Relaxed structures: F-43m ZnTe(110) on P63/mmc LiO(11-20)

3 cells of ZnTe(110) on 2 of LiO(11-20), with [1-1-2] along [0001]; the film is strained by +1.9% and +1.5% in the plane and −1.0% along its normal. The learned potential PET-MAD placed the film on the substrate, for up to three pairs of terminations. DFT then relaxed up to 6 Å on each side of the interface, with the rest of the substrate held and the rest of the film rigid, and the same atoms of each slab alone.

The interface (88 Li, 88 O, 27 Te and 27 Zn atoms), relaxed in r2SCAN+rVV10:
230
Lattice="0 7.5624 0 -10.7403 0 0 0 0 50.4" pbc="T T F"
O -9.163 1.129 7.732
O -3.793 1.129 7.732
Li -7.5 1.89 7.681
Li -2.13 1.89 7.681
O -9.161 2.653 7.726
O -3.791 2.653 7.726
O -6.938 4.911 7.728
O -1.567 4.911 7.728
Li -8.604 5.669 7.681
Li -3.233 5.669 7.681
O -6.941 6.433 7.723
O -1.571 6.433 7.723
Li -5.371 0.001 7.889
Li -0.001 0.001 7.889
Li -10.738 3.781 7.891
Li -5.368 3.781 7.891
Li -8.059 0.004 9.197
Li -2.689 0.004 9.197
O -6.377 1.132 9.167
O -1.006 1.132 9.167
O -6.374 2.649 9.167
O -1.004 2.649 9.167
Li -8.053 3.78 9.199
Li -2.683 3.78 9.199
O -9.728 4.912 9.165
O -4.358 4.912 9.165
O -9.732 6.43 9.166
O -4.362 6.43 9.166
Li -9.923 1.892 9.27
Li -4.553 1.892 9.27
Li -6.184 5.673 9.268
Li -0.813 5.673 9.268
Li -5.374 0.002 10.832
Li -0.003 0.002 10.832
O -8.984 1.125 10.787
O -3.614 1.125 10.787
Li -7.198 1.89 10.769
Li -1.828 1.89 10.769
O -8.982 2.655 10.786
O -3.612 2.655 10.786
Li -5.371 3.781 10.832
Li -0.001 3.781 10.832
O -7.123 4.906 10.786
O -1.753 4.906 10.786
Li -8.912 5.672 10.768
Li -3.542 5.672 10.768
O -7.125 6.437 10.786
O -1.755 6.437 10.786
Li -8.055 0 12.316
Li -2.685 0 12.316
O -6.265 1.121 12.316
O -0.895 1.121 12.316
Li -9.845 1.891 12.316
Li -4.475 1.891 12.316
O -6.265 2.66 12.316
O -0.895 2.66 12.316
Li -8.055 3.781 12.316
Li -2.685 3.781 12.316
O -9.845 4.902 12.316
O -4.475 4.902 12.316
Li -6.265 5.672 12.316
Li -0.895 5.672 12.316
O -9.845 6.441 12.316
O -4.475 6.441 12.316
Li -5.37 0 13.866
Li 0 0 13.866
O -8.95 1.121 13.866
O -3.58 1.121 13.866
Li -7.16 1.891 13.866
Li -1.79 1.891 13.866
O -8.95 2.66 13.866
O -3.58 2.66 13.866
Li -5.37 3.781 13.866
Li 0 3.781 13.866
O -7.16 4.902 13.866
O -1.79 4.902 13.866
Li -8.95 5.672 13.866
Li -3.58 5.672 13.866
O -7.16 6.441 13.866
O -1.79 6.441 13.866
Li -8.055 0 15.416
Li -2.685 0 15.416
O -6.265 1.121 15.416
O -0.895 1.121 15.416
Li -9.845 1.891 15.416
Li -4.475 1.891 15.416
O -6.265 2.66 15.416
O -0.895 2.66 15.416
Li -8.055 3.781 15.416
Li -2.685 3.781 15.416
O -9.845 4.902 15.416
O -4.475 4.902 15.416
Li -6.265 5.672 15.416
Li -0.895 5.672 15.416
O -9.845 6.441 15.416
O -4.475 6.441 15.416
Li -5.37 0 16.966
Li 0 0 16.966
O -8.95 1.121 16.966
O -3.58 1.121 16.966
Li -7.16 1.891 16.966
Li -1.79 1.891 16.966
O -8.95 2.66 16.966
O -3.58 2.66 16.966
Li -5.37 3.781 16.966
Li 0 3.781 16.966
O -7.16 4.902 16.966
O -1.79 4.902 16.966
Li -8.95 5.672 16.966
Li -3.58 5.672 16.966
O -7.16 6.441 16.966
O -1.79 6.441 16.966
Li -8.055 0 18.517
Li -2.685 0 18.517
O -6.265 1.121 18.517
O -0.895 1.121 18.517
Li -9.845 1.891 18.517
Li -4.475 1.891 18.517
O -6.265 2.66 18.517
O -0.895 2.66 18.517
Li -8.055 3.781 18.517
Li -2.685 3.781 18.517
O -9.845 4.902 18.517
O -4.475 4.902 18.517
Li -6.265 5.672 18.517
Li -0.895 5.672 18.517
O -9.845 6.441 18.517
O -4.475 6.441 18.517
Li -0.007 0.001 20.006
O -8.972 1.121 20.031
O -3.626 1.126 20.034
O -8.972 2.649 20.036
Li -0.001 3.77 20.022
O -1.778 4.902 20.03
O -1.772 6.432 20.005
Li -5.369 7.53 20.036
Li -7.173 1.888 20.069
Li -1.843 1.912 20.074
O -3.617 2.659 20.08
Li -5.383 3.816 20.063
O -7.1 4.923 20.132
Li -8.884 5.664 20.066
Li -3.566 5.662 20.097
O -7.1 6.451 20.076
Li -9.966 1.882 21.543
Li -4.608 1.878 21.486
Li -0.769 5.632 21.496
Li -8.097 0.064 21.626
O -1.003 1.12 21.626
Li -8.132 3.619 21.625
O -9.702 6.407 21.63
Li -2.639 7.51 21.573
O -6.392 1.187 21.7
O -1.023 2.646 21.682
O -6.323 2.708 21.691
Li -2.657 3.879 21.738
O -9.697 4.886 21.667
O -4.418 4.942 21.738
Li -6.205 5.731 21.698
O -4.387 6.467 21.715
O -1.562 6.454 22.918
Li -10.714 7.505 22.906
O -9.192 1.088 23.044
O -3.784 1.323 23.005
O -9.145 2.604 23.03
O -1.639 4.952 23.021
Li -5.372 0.135 23.138
Li -10.727 3.82 23.062
Li -5.345 3.77 23.12
Li -1.998 1.793 23.157
Li -8.649 5.732 23.16
O -6.975 6.574 23.199
Li -7.521 1.771 23.29
Li -3.25 5.806 23.301
O -3.599 2.709 23.582
O -6.85 5.115 23.608
Te -6.399 2.349 25.627
Zn -3.794 2.298 25.576
Zn -7.28 4.828 25.562
Te -9.947 4.946 25.554
Te -2.91 7.372 25.66
Zn -0.408 7.117 26.169
Te -2.804 3.695 27.622
Zn -7.274 1.111 27.743
Te -9.944 1.222 27.73
Zn -0.154 3.703 27.695
Te -6.385 6.187 27.656
Zn -3.74 6.192 27.813
Te -6.369 2.428 29.84
Zn -3.695 2.432 29.784
Zn -7.295 4.93 29.8
Te -9.966 4.957 29.829
Zn -0.13 7.461 29.837
Te -2.791 7.487 29.879
Zn -7.296 1.15 31.954
Te -9.964 1.167 31.954
Te -2.804 3.688 31.954
Zn -0.136 3.671 31.954
Te -6.384 6.209 31.954
Zn -3.716 6.191 31.954
Te -6.384 2.428 34.084
Zn -3.716 2.41 34.084
Te -9.964 4.949 34.084
Zn -7.296 4.931 34.084
Te -2.804 7.469 34.084
Zn -0.136 7.452 34.084
Zn -7.296 1.15 36.214
Te -9.964 1.167 36.214
Te -2.804 3.688 36.214
Zn -0.136 3.671 36.214
Te -6.384 6.209 36.214
Zn -3.716 6.191 36.214
Zn -3.725 2.401 38.318
Zn -7.305 4.922 38.318
Zn -0.145 7.443 38.318
Te -6.394 2.417 38.354
Te -9.974 4.938 38.354
Te -2.814 7.459 38.354
Te -9.97 1.175 40.45
Te -2.81 3.695 40.45
Te -6.39 6.216 40.45
Zn -7.301 1.158 40.529
Zn -0.141 3.679 40.529
Zn -3.721 6.2 40.529
Zn -3.998 2.032 42.045
Zn -7.578 4.553 42.045
Zn -0.418 7.073 42.045
Te -6.481 2.306 42.751
Te -10.061 4.827 42.751
Te -2.901 7.348 42.751

The strained slab of F-43m ZnTe(110) alone (27 Te and 27 Zn atoms), relaxed in r2SCAN+rVV10:
54
Lattice="0 7.5624 0 -10.7403 0 0 0 0 30.72" pbc="T T F"
Te -6.479 2.298 6.694
Te -10.059 4.819 6.693
Te -2.898 7.34 6.694
Zn -3.997 2.021 7.399
Zn -7.577 4.542 7.399
Zn -0.416 7.062 7.399
Zn -7.299 1.148 8.915
Zn -0.139 3.669 8.915
Zn -3.719 6.19 8.915
Te -9.968 1.165 8.996
Te -2.808 3.685 8.996
Te -6.388 6.206 8.996
Te -6.393 2.407 11.091
Zn -3.724 2.391 11.127
Te -9.974 4.928 11.09
Zn -7.305 4.911 11.127
Te -2.813 7.448 11.091
Zn -0.144 7.433 11.127
Zn -7.294 1.14 13.23
Te -9.961 1.158 13.23
Te -2.801 3.679 13.23
Zn -0.134 3.661 13.23
Te -6.381 6.2 13.23
Zn -3.714 6.182 13.23
Te -6.381 2.419 15.36
Zn -3.714 2.401 15.36
Te -9.961 4.939 15.36
Zn -7.294 4.922 15.36
Zn -0.134 7.443 15.36
Te -2.801 7.46 15.36
Zn -7.294 1.14 17.49
Te -9.961 1.158 17.49
Te -2.801 3.679 17.49
Zn -0.134 3.661 17.49
Te -6.381 6.2 17.49
Zn -3.714 6.182 17.49
Te -6.392 2.408 19.629
Zn -3.723 2.392 19.593
Te -9.972 4.929 19.629
Zn -7.303 4.913 19.593
Te -2.812 7.45 19.629
Zn -0.143 7.434 19.593
Te -9.968 1.165 21.725
Te -2.808 3.686 21.725
Te -6.388 6.207 21.725
Zn -7.298 1.149 21.805
Zn -0.138 3.67 21.805
Zn -3.718 6.191 21.805
Zn -3.995 2.022 23.321
Zn -7.576 4.543 23.321
Zn -0.415 7.064 23.321
Te -6.479 2.297 24.027
Te -10.059 4.818 24.027
Te -2.899 7.339 24.027
